Relaxed structures from a DFT study of interstitial C inside the layer in free-standing monolayer 1T-HfS2

They can include metastable forms and reference structures, such as a clean host or a free molecule. Learned potentials proposed many of the starting structures, and made any amorphous part.

A slab (CHf36S72, charge +2), relaxed in r2SCAN+rVV10:
109
Lattice="21.7999 0 0 -10.8999 18.8793 0 0 0 19" pbc="T T F"
S 20.016 0.774 7.823
S -1.779 7.292 7.841
S 16.346 7.311 7.809
S -3.636 10.486 7.782
S 0.024 10.476 7.819
S 14.505 10.501 7.81
S -5.473 13.692 7.843
S -1.815 13.66 7.819
S 12.72 1.046 7.915
S 18.247 4.096 7.941
S 10.887 4.183 7.933
S 14.557 4.154 7.9
S 1.852 7.291 7.923
S 9.066 7.338 7.934
S 12.701 7.334 7.868
S 3.649 10.473 7.887
S 7.266 10.494 7.916
S 10.876 10.531 7.9
S 1.829 13.641 7.86
S 5.452 13.64 7.922
S 12.674 13.761 7.948
S -3.658 16.836 7.924
S -0.005 16.802 7.887
S 3.638 16.78 7.922
S 10.673 16.98 7.851
S 16.41 1 7.984
S 9.059 1.062 7.966
S 7.231 4.175 8.028
S 5.449 7.313 7.966
S 9.071 13.714 7.983
S 5.39 1.059 8.116
S 0.051 4.08 8.077
S 3.614 4.135 8.114
S 7.245 16.772 8.061
S -7.34 16.88 8.081
S 1.709 0.981 8.448
C 10.214 18.513 8.473
Hf 18.148 6.313 9.244
Hf -5.451 9.438 9.221
Hf -1.819 9.443 9.219
Hf -3.63 12.58 9.22
Hf 14.543 12.558 9.245
Hf 0.022 6.327 9.339
Hf 10.905 6.297 9.344
Hf 14.528 6.29 9.289
Hf 1.814 9.445 9.299
Hf 12.711 9.437 9.29
Hf -0.013 12.577 9.25
Hf 3.606 12.565 9.318
Hf -5.403 15.733 9.341
Hf -1.81 15.726 9.3
Hf 1.786 15.718 9.318
Hf 7.3 0.01 9.445
Hf 10.891 0.001 9.361
Hf 14.478 -0.001 9.356
Hf 16.341 3.139 9.374
Hf 9.1 3.158 9.418
Hf 12.716 3.155 9.356
Hf 3.657 6.315 9.444
Hf 7.285 6.302 9.418
Hf 5.446 9.43 9.361
Hf 9.09 9.437 9.356
Hf 7.239 12.54 9.358
Hf 10.892 12.585 9.373
Hf 5.37 15.686 9.383
Hf -1.813 3.251 9.52
Hf -8.981 15.687 9.537
Hf 8.963 15.664 9.541
Hf 7.144 18.807 9.544
Hf 5.488 3.168 9.559
Hf 3.729 0.009 9.656
Hf 1.874 3.217 9.651
Hf 0.247 0.135 10.335
S 16.368 5.269 10.73
S -3.638 8.398 10.665
S -0.035 8.422 10.726
S 14.558 8.405 10.693
S -5.445 11.528 10.665
S -1.837 11.524 10.667
S 1.777 11.533 10.73
S 12.747 11.541 10.731
S -3.62 14.636 10.728
S -0.022 14.65 10.731
S 10.933 2.089 10.81
S 14.537 2.093 10.796
S 18.18 2.081 10.838
S -1.852 5.32 10.805
S 9.121 5.266 10.83
S 12.746 5.26 10.764
S 3.613 8.442 10.805
S 7.276 8.424 10.81
S 10.928 8.409 10.764
S 5.425 11.541 10.786
S 9.083 11.545 10.796
S -7.211 14.613 10.813
S 3.574 14.649 10.792
S 10.89 14.706 10.839
S -1.78 17.786 10.805
S 1.808 17.807 10.786
S 7.33 2.087 10.908
S 5.472 5.303 10.907
S 1.797 5.369 10.92
S 7.191 14.638 10.875
S -5.346 17.749 10.923
S 5.369 17.79 10.876
S 9.045 17.813 10.988
S 3.693 2.132 11.062
S -0.054 2.368 11.208
S -8.86 17.645 11.218

A slab (CHf36S72, charge +2), relaxed in r2SCAN+rVV10:
109
Lattice="21.7999 0 0 -10.8999 18.8793 0 0 0 19" pbc="T T F"
S -3.64 10.485 7.745
S 12.743 1.046 7.835
S 9.055 1.053 7.847
S 10.886 4.182 7.843
S 14.569 4.161 7.85
S -1.799 7.3 7.802
S 1.815 7.298 7.839
S 5.439 7.316 7.849
S 9.064 7.337 7.843
S 12.707 7.337 7.813
S 16.352 7.314 7.785
S 0.012 10.48 7.751
S 3.651 10.487 7.794
S 7.277 10.513 7.836
S 14.51 10.504 7.786
S -1.818 13.649 7.751
S 1.84 13.648 7.771
S -5.477 13.672 7.802
S 5.484 13.669 7.848
S -3.672 16.802 7.838
S 0.008 16.798 7.792
S 3.68 16.794 7.847
S 16.461 1.019 7.942
S 18.249 4.106 7.926
S 7.203 4.159 7.903
S 10.888 10.537 7.851
S 9.112 13.747 7.944
S 12.682 13.752 7.928
S 20.208 0.895 8.04
S 5.32 1.008 8.014
S 0.023 4.101 8.03
S 3.533 4.103 8.014
S -7.337 16.848 8.03
S 7.329 16.817 8.013
S 10.879 17.059 8.049
S 1.468 0.848 8.403
C 10.751 18.799 8.55
Hf 14.524 6.292 9.246
Hf 18.149 6.316 9.24
Hf 12.711 9.433 9.247
Hf 16.347 9.438 9.195
Hf -1.819 9.456 9.179
Hf 1.819 9.456 9.21
Hf -3.62 12.576 9.179
Hf 0.005 12.589 9.175
Hf 3.628 12.586 9.226
Hf 14.544 12.559 9.24
Hf -1.801 15.727 9.21
Hf 1.814 15.728 9.226
Hf 10.904 -0.001 9.254
Hf 14.516 -0.002 9.289
Hf 9.082 3.15 9.302
Hf 12.712 3.15 9.274
Hf 16.337 3.15 9.345
Hf -0.012 6.348 9.297
Hf 3.646 6.321 9.302
Hf 7.269 6.291 9.302
Hf 10.897 6.292 9.261
Hf 5.451 9.444 9.256
Hf 9.084 9.435 9.275
Hf 7.257 12.572 9.291
Hf 10.897 12.575 9.346
Hf -5.408 15.694 9.297
Hf 5.427 15.72 9.327
Hf -3.603 18.877 9.3
Hf 5.448 3.145 9.411
Hf -1.829 3.219 9.495
Hf -9.025 15.688 9.498
Hf 9.036 15.708 9.496
Hf 7.221 18.852 9.493
Hf 1.786 3.263 9.6
Hf -7.181 18.793 9.6
Hf 0.189 0.107 10.627
S -3.63 8.414 10.639
S -5.428 11.528 10.639
S -1.813 11.539 10.617
S 1.801 11.544 10.642
S -0.002 14.667 10.642
S 10.907 2.084 10.706
S 14.521 2.092 10.734
S 9.09 5.248 10.721
S 12.722 5.25 10.694
S 16.353 5.276 10.706
S -0.014 8.445 10.671
S 3.618 8.423 10.694
S 7.258 8.404 10.707
S 10.908 8.393 10.695
S 14.55 8.4 10.658
S 5.432 11.54 10.695
S 9.072 11.53 10.736
S 12.746 11.525 10.706
S -3.593 14.645 10.671
S 3.596 14.663 10.7
S -1.796 17.801 10.693
S 1.81 17.814 10.693
S 7.288 2.076 10.769
S 18.156 2.108 10.839
S -1.843 5.339 10.776
S 5.442 5.273 10.77
S 1.803 5.373 10.845
S -7.197 14.614 10.778
S 7.219 14.652 10.811
S 10.904 14.67 10.84
S -5.345 17.754 10.845
S 5.397 17.807 10.809
S 3.615 2.087 10.895
S 8.995 17.781 11.07
S -0.056 2.44 11.253
S -8.81 17.611 11.255

A slab (CHf36S72, charge +2), relaxed in r2SCAN+rVV10:
109
Lattice="21.7999 0 0 -10.8999 18.8793 0 0 0 19" pbc="T T F"
S 2.144 1.175 7.746
S 19.661 1.171 7.75
S 10.9 16.679 7.929
S 0.001 4.172 8.109
S 5.547 1.075 8.222
S 16.256 1.073 8.224
S 3.751 4.248 8.157
S 18.051 4.246 8.156
S -1.844 7.349 8.231
S 1.847 7.349 8.233
S 9.078 13.577 8.192
S 12.722 13.577 8.189
S -7.252 16.778 8.159
S 7.253 16.778 8.163
S 7.321 4.212 8.329
S 14.481 4.211 8.328
S 5.486 7.346 8.309
S 16.316 7.345 8.306
S 10.9 10.446 8.301
S -3.648 10.487 8.293
S 0.001 10.496 8.28
S 3.65 10.488 8.296
S 7.278 10.475 8.309
S 14.523 10.474 8.306
S -5.449 13.621 8.265
S -1.813 13.643 8.306
S 1.816 13.642 8.307
S 5.45 13.621 8.268
S -3.607 16.8 8.293
S 0.001 16.8 8.342
S 3.609 16.799 8.295
Hf 0.003 0.215 8.375
S 9.103 1.064 8.359
S 12.699 1.063 8.36
S 10.901 4.201 8.382
S 9.097 7.333 8.359
S 12.703 7.332 8.358
Hf 1.934 3.176 9.403
Hf 19.868 3.177 9.404
Hf 3.704 0.028 9.502
Hf 18.099 0.027 9.506
Hf 9.086 15.68 9.506
Hf 12.717 15.679 9.504
Hf 0.001 6.29 9.591
Hf 5.505 3.164 9.704
Hf 16.296 3.164 9.703
Hf 3.651 6.318 9.701
Hf 18.15 6.317 9.699
Hf -5.453 9.443 9.745
Hf -1.813 9.439 9.698
Hf 1.814 9.44 9.7
Hf 5.454 9.443 9.748
Hf -7.259 12.571 9.71
Hf -3.627 12.584 9.725
Hf 0.001 12.583 9.74
Hf 3.629 12.584 9.728
Hf 7.26 12.571 9.714
Hf 10.901 12.56 9.673
Hf -5.44 15.724 9.653
Hf 5.442 15.724 9.657
Hf 9.099 3.154 9.819
Hf 12.702 3.153 9.819
Hf 7.281 6.304 9.791
Hf 10.901 6.299 9.825
Hf 14.521 6.304 9.789
Hf 9.087 9.436 9.777
Hf 12.714 9.436 9.774
Hf -1.812 15.724 9.753
Hf 1.814 15.724 9.754
Hf -3.603 18.875 9.759
Hf 0.001 18.876 9.804
Hf 3.605 18.875 9.76
C 10.898 18.708 10.452
S 0.001 1.694 10.599
S 3.543 2.069 10.972
S 18.258 2.07 10.973
S -1.787 5.112 10.988
S 1.788 5.111 10.988
S 10.901 14.756 10.986
S -9.331 17.949 10.952
S 9.332 17.949 10.963
S 0 8.318 11.098
S -3.681 14.698 11.149
S -7.348 14.766 11.056
S 7.35 14.767 11.059
S -5.567 17.858 11.071
S 5.568 17.859 11.074
S 7.223 2.092 11.197
S 14.578 2.092 11.198
S 5.414 5.221 11.163
S 9.071 5.25 11.249
S 16.387 5.221 11.161
S 12.731 5.25 11.248
S -3.616 8.368 11.152
S 3.616 8.368 11.155
S 7.257 8.405 11.209
S 10.901 8.417 11.23
S 14.544 8.405 11.206
S -1.822 11.518 11.157
S 1.822 11.518 11.159
S -5.465 11.559 11.164
S 5.466 11.559 11.168
S 9.097 11.584 11.155
S 12.705 11.584 11.152
S 0 14.673 11.187
S 3.681 14.698 11.152
S -1.841 17.818 11.213
S 1.841 17.819 11.214
S 10.901 2.09 11.254

A slab (CHf36S72), relaxed in r2SCAN+rVV10:
109
Lattice="21.7999 0 0 -10.8999 18.8793 0 0 0 19" pbc="T T F"
S 9.085 13.636 7.929
S 19.982 0.869 7.968
S 1.945 1.104 8.016
S 5.5 1.063 7.998
S 9.085 1.058 7.989
S 12.67 1.063 8.001
S 16.224 1.104 8.019
S 3.671 4.222 8.02
S 7.282 4.22 7.989
S 10.888 4.22 7.99
S 14.498 4.222 8.022
S 5.452 7.368 7.996
S 9.085 7.374 7.984
S 12.718 7.368 7.998
S 3.608 10.48 8.018
S 7.262 10.522 7.99
S 10.907 10.521 7.99
S 14.561 10.479 8.018
S -5.423 13.617 8.014
S -1.815 13.604 8.028
S 1.793 13.617 8.016
S 5.427 13.645 7.998
S 12.743 13.644 7.997
S -7.219 16.795 8.009
S -3.615 16.772 8.007
S -0.014 16.772 8.008
S 3.589 16.795 8.012
S 7.196 16.864 8.013
S 10.974 16.864 8.012
S -1.815 7.272 8.117
S 1.772 7.302 8.066
S 16.397 7.302 8.067
S -3.609 10.447 8.057
S -0.021 10.448 8.057
S -0.072 4.082 8.192
S 18.24 4.082 8.193
Hf 9.084 15.719 9.249
Hf 7.301 0.003 9.439
Hf 10.869 0.003 9.441
Hf 9.085 3.17 9.429
Hf 3.642 6.309 9.449
Hf 7.275 6.318 9.426
Hf 10.894 6.318 9.427
Hf 5.446 9.45 9.431
Hf 9.085 9.467 9.419
Hf 12.723 9.45 9.432
Hf -7.244 12.579 9.441
Hf 3.614 12.58 9.442
Hf 7.249 12.604 9.431
Hf 10.921 12.604 9.43
Hf -9.044 15.739 9.424
Hf -5.422 15.715 9.442
Hf -1.815 15.71 9.449
Hf 1.791 15.715 9.444
Hf 5.414 15.741 9.426
Hf 3.75 0.012 9.466
Hf 14.421 0.013 9.47
Hf 0.276 0.077 9.509
Hf 17.895 0.079 9.511
Hf 1.874 3.189 9.499
Hf 5.485 3.173 9.452
Hf 12.684 3.173 9.455
Hf 16.295 3.19 9.5
Hf 14.527 6.309 9.451
Hf -1.815 9.383 9.531
Hf 1.802 9.406 9.476
Hf 16.368 9.405 9.477
Hf -3.622 12.553 9.474
Hf -0.007 12.553 9.475
Hf -0.025 6.201 9.563
Hf 18.195 6.2 9.564
C 19.986 0.591 9.784
Hf 19.985 2.839 9.768
S 7.317 14.75 10.811
S 10.854 14.75 10.81
S 9.085 17.94 10.771
S 3.739 2.095 10.905
S 7.299 2.103 10.876
S 10.869 2.104 10.877
S 14.43 2.095 10.907
S 1.889 5.271 10.945
S 5.485 5.269 10.88
S 9.084 5.268 10.865
S 12.684 5.269 10.882
S 16.281 5.271 10.947
S 3.661 8.407 10.894
S 7.278 8.419 10.862
S 10.891 8.42 10.863
S 14.509 8.407 10.895
S -5.454 11.528 10.9
S -1.815 11.522 10.927
S 1.824 11.528 10.901
S 5.463 11.564 10.871
S 9.085 11.578 10.851
S 12.707 11.565 10.871
S -7.251 14.68 10.876
S -3.624 14.67 10.894
S -0.007 14.67 10.895
S 3.621 14.679 10.878
S -8.96 17.799 10.935
S -5.389 17.813 10.896
S -1.816 17.819 10.887
S 1.758 17.813 10.899
S 5.33 17.799 10.937
S -1.815 5.154 11.029
S -3.645 8.365 10.953
S 0.015 8.365 10.952
S 0.283 2.138 11.07
S 17.888 2.138 11.071

A slab (CHf36S72), relaxed in r2SCAN+rVV10:
109
Lattice="21.7999 0 0 -10.8999 18.8793 0 0 0 19" pbc="T T F"
S 10.919 16.529 7.616
S 12.707 7.313 8.038
S 16.351 7.303 7.999
S -3.619 10.476 7.986
S 10.873 10.484 8.021
S 14.525 10.464 7.964
S -1.797 13.647 8.029
S 12.698 13.643 7.956
S -5.437 13.665 7.981
S 12.722 1.033 8.103
S 9.063 1.051 8.134
S 14.56 4.15 8.08
S 10.892 4.173 8.105
S -1.774 7.301 8.06
S 1.848 7.307 8.13
S 9.062 7.325 8.097
S 0.031 10.476 8.056
S 3.641 10.479 8.113
S 7.246 10.493 8.107
S 1.833 13.629 8.092
S 5.433 13.639 8.131
S 9.036 13.654 8.067
S -3.63 16.823 8.082
S 0.003 16.786 8.089
S 3.632 16.763 8.132
S -7.251 16.896 8.096
S 20.223 0.416 8.243
S 16.424 0.995 8.183
S 5.405 1.07 8.221
S 18.277 4.102 8.16
S 7.234 4.177 8.18
S 5.438 7.319 8.161
S 7.165 16.794 8.173
S 0 4.103 8.263
S 3.599 4.152 8.267
S 1.671 1.001 8.504
C 10.153 17.719 8.669
Hf 18.136 6.317 9.44
Hf -1.816 9.442 9.447
Hf 12.705 9.451 9.441
Hf 16.337 9.452 9.411
Hf -3.636 12.586 9.417
Hf 10.86 12.615 9.425
Hf 14.521 12.591 9.376
Hf 12.701 15.734 9.376
Hf 12.724 3.132 9.531
Hf 16.358 3.113 9.543
Hf 10.903 6.296 9.51
Hf 14.525 6.281 9.478
Hf 1.833 9.457 9.542
Hf 9.077 9.455 9.499
Hf -0.002 12.586 9.489
Hf -5.454 15.732 9.475
Hf -1.819 15.727 9.499
Hf 1.819 15.72 9.537
Hf 9.172 15.907 9.471
Hf 3.625 18.847 9.541
Hf -0.002 18.867 9.539
Hf 9.091 3.144 9.574
Hf 0.05 6.332 9.552
Hf 3.653 6.298 9.639
Hf 7.276 6.3 9.581
Hf 5.467 9.46 9.565
Hf 3.642 12.585 9.563
Hf 7.292 12.641 9.554
Hf 5.466 15.692 9.631
Hf -3.635 18.87 9.589
Hf 3.632 0.008 9.678
Hf 5.462 3.147 9.681
Hf 7.248 18.78 9.745
Hf 1.834 3.14 9.769
Hf -1.784 3.298 9.806
Hf 21.778 0.017 10.317
S -5.464 11.53 10.833
S 12.727 11.556 10.841
S -7.29 14.643 10.824
S 12.738 5.252 10.939
S 16.359 5.264 10.918
S -3.649 8.394 10.87
S 10.927 8.408 10.917
S 14.544 8.405 10.867
S -1.85 11.528 10.886
S 9.131 11.553 10.937
S -3.649 14.648 10.897
S -0.031 14.662 10.945
S 10.944 14.724 10.862
S 10.923 2.088 10.984
S 14.54 2.095 10.977
S 18.183 2.08 11.021
S 9.116 5.254 10.992
S -1.85 5.352 11.045
S -0.033 8.414 10.953
S 3.626 8.423 11.012
S 7.297 8.413 10.989
S 1.78 11.531 10.968
S 5.454 11.539 10.993
S 3.578 14.65 11.014
S 7.299 14.691 10.98
S -5.42 17.761 11.024
S -1.807 17.798 10.98
S 1.802 17.819 10.984
S 7.307 2.078 11.05
S 1.803 5.326 11.089
S 5.476 5.273 11.071
S -8.999 17.626 11.137
S 5.362 17.786 11.069
S 3.678 2.087 11.165
S -0.049 2.307 11.33
S 8.894 17.741 11.384

A slab (CHf36S72), relaxed in r2SCAN+rVV10:
109
Lattice="21.7999 0 0 -10.8999 18.8793 0 0 0 19" pbc="T T F"
S 11.263 16.916 7.818
S 20.053 0.414 7.917
S 9.064 13.695 8.038
S 14.539 4.169 8.139
S -1.795 7.319 8.118
S 1.839 7.323 8.147
S 9.075 7.333 8.113
S 12.718 7.331 8.101
S 16.347 7.324 8.085
S -3.624 10.489 8.111
S 0.014 10.489 8.145
S 7.244 10.501 8.101
S 10.901 10.498 8.057
S 14.547 10.485 8.077
S -5.423 13.654 8.127
S 12.758 13.668 8.067
S 9.08 1.045 8.198
S 12.701 1.036 8.179
S 16.348 1.018 8.189
S 5.456 1.052 8.216
S -0.024 4.126 8.217
S 18.243 4.119 8.172
S 3.625 4.171 8.219
S 7.258 4.182 8.183
S 10.897 4.179 8.155
S 5.442 7.332 8.16
S 3.622 10.49 8.154
S -1.805 13.643 8.163
S 1.805 13.636 8.188
S 5.393 13.65 8.162
S -7.202 16.816 8.168
S -3.612 16.797 8.19
S -0.011 16.78 8.203
S 3.576 16.765 8.213
S 7.008 16.777 8.15
S 1.808 1.034 8.276
C 9.726 17.673 8.342
Hf 9.091 15.92 9.381
Hf 10.897 6.306 9.55
Hf 18.132 6.313 9.501
Hf -1.814 9.435 9.543
Hf 16.342 9.45 9.532
Hf 9.084 9.477 9.506
Hf 12.703 9.459 9.512
Hf 7.279 12.643 9.52
Hf 14.531 12.584 9.515
Hf 10.884 12.651 9.452
Hf 7.276 -0.002 9.649
Hf 12.717 3.141 9.599
Hf 16.348 3.117 9.58
Hf 5.461 3.151 9.648
Hf 9.088 3.153 9.617
Hf 0.052 6.317 9.558
Hf 3.652 6.282 9.627
Hf 7.276 6.31 9.582
Hf 14.52 6.285 9.553
Hf 1.831 9.45 9.595
Hf 5.463 9.456 9.576
Hf -3.63 12.584 9.567
Hf -0.006 12.582 9.607
Hf 3.632 12.583 9.62
Hf -9.041 15.729 9.58
Hf -5.428 15.733 9.603
Hf -1.812 15.726 9.632
Hf 1.81 15.721 9.647
Hf -7.24 18.877 9.649
Hf -0.01 18.872 9.636
Hf 3.599 18.85 9.61
Hf 1.825 3.103 9.68
Hf 5.44 15.692 9.701
Hf 7.206 18.789 9.671
Hf -1.791 3.287 9.775
Hf 10.935 18.767 9.803
S 9.112 11.575 10.926
S 12.692 11.565 10.923
S 10.871 14.746 10.872
S 14.54 2.107 11.036
S 18.192 2.056 11
S 9.1 5.273 11.021
S 12.72 5.265 11.002
S 16.361 5.253 10.976
S -3.64 8.365 10.965
S -0.016 8.374 11.005
S 3.645 8.404 11.027
S 7.297 8.421 10.991
S 10.902 8.422 10.957
S 14.525 8.402 10.957
S -5.464 11.518 10.975
S -1.835 11.503 11.011
S 1.801 11.508 11.046
S 5.487 11.548 11.003
S -3.636 14.65 11.042
S -7.258 14.652 10.996
S 7.321 14.7 10.967
S -0.038 2.087 11.089
S 3.651 2.091 11.107
S 7.284 2.108 11.076
S 10.909 2.113 11.054
S -1.825 5.3 11.069
S 1.808 5.267 11.053
S 5.471 5.265 11.059
S 3.574 14.636 11.097
S -0.028 14.654 11.071
S -9.015 17.739 11.124
S -5.43 17.809 11.08
S -1.814 17.823 11.082
S 1.802 17.833 11.082
S 5.396 17.816 11.102
S 8.989 17.778 11.182

A slab (CHf36S72, charge +1, net moment 1 μB), relaxed in r2SCAN+rVV10:
109
Lattice="21.7999 0 0 -10.8999 18.8793 0 0 0 19" pbc="T T F"
S 19.73 1.169 7.628
S 18.157 4.184 8.038
S -1.797 7.337 8.033
S 16.313 7.347 8.033
S -3.643 10.507 8.045
S 14.513 4.177 8.098
S 1.852 7.318 8.112
S 12.687 7.346 8.108
S 0.019 10.501 8.07
S 3.641 10.49 8.122
S 7.262 10.498 8.137
S 10.882 10.534 8.139
S 14.502 10.504 8.071
S -5.463 13.687 8.134
S -1.813 13.67 8.109
S 1.821 13.658 8.133
S 9.055 1.047 8.222
S 12.711 1.035 8.172
S 16.362 1.006 8.154
S 0.066 4.123 8.153
S 7.232 4.17 8.231
S 10.875 4.184 8.163
S 5.442 7.319 8.172
S 9.062 7.343 8.157
S 5.437 13.656 8.165
S 9.09 13.729 8.212
S 12.713 13.774 8.245
S 7.216 16.728 8.223
S -3.648 16.823 8.195
S -0.005 16.798 8.169
S 3.627 16.779 8.181
S 10.427 17.357 8.171
S 5.39 1.028 8.323
S 3.62 4.137 8.264
S -7.357 16.799 8.354
S 1.706 0.943 8.54
C 9.544 18.836 8.6
Hf 18.14 6.312 9.437
Hf 16.332 3.124 9.509
Hf -1.847 3.23 9.502
Hf 0.012 6.316 9.499
Hf 14.521 6.285 9.522
Hf -1.816 9.445 9.46
Hf 1.816 9.448 9.532
Hf 16.354 9.427 9.481
Hf 14.556 12.524 9.517
Hf -3.621 12.583 9.507
Hf 0 12.585 9.531
Hf 10.917 0.007 9.628
Hf 14.567 -0.001 9.614
Hf 12.714 3.139 9.576
Hf 9.088 3.152 9.642
Hf 3.629 6.292 9.627
Hf 7.267 6.3 9.621
Hf 10.895 6.293 9.575
Hf 5.438 9.437 9.575
Hf 9.075 9.449 9.58
Hf 12.698 9.433 9.55
Hf 3.622 12.591 9.568
Hf 7.233 12.578 9.565
Hf 10.887 12.598 9.604
Hf -5.369 15.748 9.621
Hf -1.787 15.736 9.599
Hf 1.814 15.739 9.608
Hf 7.402 18.877 9.581
Hf 7.284 0.015 9.705
Hf 1.825 3.142 9.728
Hf 5.455 3.155 9.728
Hf 5.408 15.755 9.664
Hf 3.65 0.012 9.827
Hf 8.974 15.733 9.753
Hf -8.88 15.627 9.928
Hf -10.886 18.86 10.311
S 18.22 2.112 10.939
S -1.861 5.272 10.903
S 16.371 5.254 10.918
S -3.637 8.388 10.898
S -0.033 8.389 10.935
S 14.55 8.396 10.941
S -5.44 11.514 10.945
S -1.828 11.51 10.938
S 14.566 2.127 11.009
S 9.097 5.268 11.049
S 12.735 5.26 10.991
S 3.61 8.416 11.013
S 7.263 8.417 11.026
S 10.906 8.406 11.002
S 1.791 11.519 10.982
S 5.439 11.537 11.012
S 12.735 11.533 10.989
S 9.075 11.551 11.018
S -3.616 14.638 11.02
S -0.014 14.652 11.019
S 1.824 17.83 11.05
S 5.478 17.856 11.033
S 7.294 2.108 11.128
S 10.926 2.11 11.055
S 1.764 5.305 11.055
S 5.444 5.287 11.093
S 7.2 14.64 11.093
S 3.586 14.652 11.054
S 10.876 14.72 11.063
S -1.791 17.806 11.074
S 3.635 2.138 11.212
S -0.138 2.25 11.18
S -7.148 14.57 11.157
S -5.393 17.779 11.155
S -8.972 17.692 11.372
S 8.933 17.722 11.366

A slab (CHf36S72, charge +1, net moment 1 μB), relaxed in r2SCAN+rVV10:
109
Lattice="21.7999 0 0 -10.8999 18.8793 0 0 0 19" pbc="T T F"
S 19.744 1.155 7.627
S 18.167 4.17 8.035
S -1.789 7.323 8.03
S 16.321 7.334 8.028
S -3.635 10.495 8.039
S 14.522 4.163 8.095
S 1.861 7.304 8.111
S 12.694 7.333 8.105
S 0.028 10.489 8.065
S 3.649 10.476 8.119
S 7.269 10.484 8.135
S 10.889 10.521 8.136
S 14.509 10.492 8.065
S 1.829 13.646 8.13
S -5.456 13.677 8.13
S -1.805 13.659 8.105
S 9.062 1.035 8.224
S 12.719 1.022 8.171
S 16.373 0.992 8.154
S 0.076 4.11 8.153
S 7.239 4.156 8.234
S 10.882 4.17 8.163
S 5.45 7.305 8.173
S 9.069 7.329 8.157
S 5.445 13.643 8.163
S 9.097 13.715 8.21
S 12.719 13.763 8.242
S 7.225 16.715 8.223
S -3.641 16.813 8.195
S 0.002 16.787 8.167
S 3.636 16.766 8.179
S 10.44 17.343 8.172
S 5.398 1.017 8.326
S 3.629 4.123 8.267
S -7.35 16.789 8.354
S 1.713 0.93 8.543
C 9.552 18.819 8.6
Hf 18.148 6.3 9.433
Hf 16.341 3.111 9.506
Hf -1.838 3.219 9.501
Hf 0.02 6.304 9.497
Hf 14.529 6.272 9.518
Hf -1.808 9.432 9.454
Hf 1.824 9.437 9.529
Hf 12.706 9.42 9.546
Hf 16.361 9.415 9.475
Hf 14.563 12.513 9.513
Hf -3.613 12.571 9.502
Hf 0.008 12.573 9.527
Hf 9.096 3.139 9.644
Hf 12.722 3.126 9.574
Hf 3.638 6.28 9.629
Hf 7.275 6.287 9.622
Hf 10.903 6.28 9.573
Hf 5.446 9.424 9.575
Hf 9.083 9.436 9.579
Hf 3.631 12.579 9.565
Hf 7.241 12.565 9.562
Hf 10.895 12.585 9.601
Hf -5.362 15.735 9.62
Hf -1.779 15.724 9.597
Hf 1.823 15.727 9.605
Hf 0.026 18.873 9.627
Hf 3.677 18.865 9.612
Hf 7.416 18.863 9.581
Hf 7.292 0.003 9.707
Hf 1.833 3.131 9.731
Hf 5.463 3.143 9.733
Hf 5.418 15.743 9.664
Hf 3.658 -0.001 9.83
Hf 8.983 15.719 9.753
Hf -8.875 15.616 9.926
Hf -10.877 18.848 10.311
S 18.229 2.099 10.938
S 16.379 5.243 10.914
S -1.854 5.26 10.901
S -3.629 8.376 10.892
S -0.027 8.378 10.932
S 14.559 8.384 10.936
S -5.432 11.501 10.939
S -1.821 11.498 10.933
S 14.575 2.115 11.007
S 12.745 5.248 10.988
S 3.617 8.404 11.012
S 7.271 8.405 11.026
S 10.916 8.394 10.999
S 1.797 11.507 10.979
S 5.446 11.524 11.01
S 9.083 11.538 11.016
S 12.743 11.52 10.985
S -3.608 14.625 11.017
S -0.006 14.639 11.016
S 1.833 17.816 11.048
S 5.487 17.843 11.033
S 7.303 2.095 11.131
S 10.935 2.097 11.055
S 1.771 5.294 11.056
S 5.452 5.275 11.096
S 9.106 5.257 11.05
S 3.593 14.639 11.052
S 7.207 14.625 11.092
S 10.884 14.705 11.062
S -1.783 17.792 11.074
S 3.643 2.125 11.216
S -0.13 2.237 11.181
S -7.142 14.557 11.154
S -5.385 17.765 11.156
S -8.966 17.678 11.373
S 8.942 17.706 11.366
